Relaxed point defects in HfMoC2 (R3m)

Each is one defect in a periodic cell, named by the atoms that it adds and removes. Nearby atoms may have rearranged, and its site needn't be the most stable one. Unless it was free, the lattice is the bulk crystal's, which may come from another functional.

One interstitial C atom (C33Hf16Mo16), relaxed in r2SCAN with the lattice free:
65
Lattice="-6.2273 -3.5954 -5.4512 0.0238 -7.2387 5.4557 -6.257 3.64 5.4556" pbc="T T T"
Mo -6.242 -3.563 -2.567
C -6.222 -7.202 -1.358
C -3.145 -1.761 -1.355
C -4.666 -4.474 -1.317
C -7.812 -4.445 -1.309
C -9.364 -1.764 -1.329
C -6.246 -1.767 -1.341
Hf -1.597 -2.637 -0.067
Hf -4.657 -8.112 -0.004
Hf -6.227 -5.392 -0.004
Hf -7.813 -2.665 0
Hf -4.689 -2.671 -0.01
Hf -9.369 0.031 0
Hf -0.009 -0.002 0.008
C -6.215 -9.005 1.525
C -7.78 -6.295 1.525
C -4.656 -6.298 1.513
C -9.317 -3.561 1.544
C -6.235 -3.585 1.519
C -3.117 -3.561 1.524
C -7.804 -0.863 1.531
C -4.695 -0.87 1.504
C -10.897 -0.824 1.544
C -1.619 -0.793 1.536
Mo -7.778 -8.1 2.867
Mo -4.66 -8.101 2.864
Mo -9.338 -5.399 2.889
Mo -6.22 -5.4 2.864
Mo -3.093 -5.395 2.867
Mo -7.788 -2.684 2.872
Mo -4.676 -2.688 2.864
Mo -10.855 -2.624 2.898
Mo -1.637 -2.574 2.905
Mo -6.248 0.035 2.861
Mo -3.135 0.049 2.862
Mo -9.373 0.061 2.872
C -10.886 -6.317 4.147
C -7.785 -6.3 4.114
C -4.663 -6.302 4.098
C -1.545 -6.326 4.134
C -9.339 -3.578 4.139
C -6.229 -3.618 4.101
C -3.125 -3.59 4.134
C -7.79 -0.855 4.133
C -4.676 -0.886 4.072
C -6.26 1.857 4.072
Hf -6.226 -7.204 5.432
Hf -3.114 -7.198 5.439
Hf -7.789 -4.5 5.446
Hf -4.664 -4.513 5.439
Hf -1.542 -4.5 5.426
Hf -6.213 -1.839 5.388
Hf -4.743 0.904 5.427
Hf -3.137 -1.781 5.464
Hf -9.34 -1.75 5.458
C -9.353 -5.382 6.974
C -6.232 -5.406 6.959
C -3.108 -5.404 6.972
C -4.627 -2.78 6.991
C -7.773 -2.693 6.979
C -5.742 -0.447 6.961
C -6.412 0.715 6.961
Mo -7.797 -4.481 8.32
Mo -4.656 -4.515 8.318
Mo -6.179 -1.906 8.36
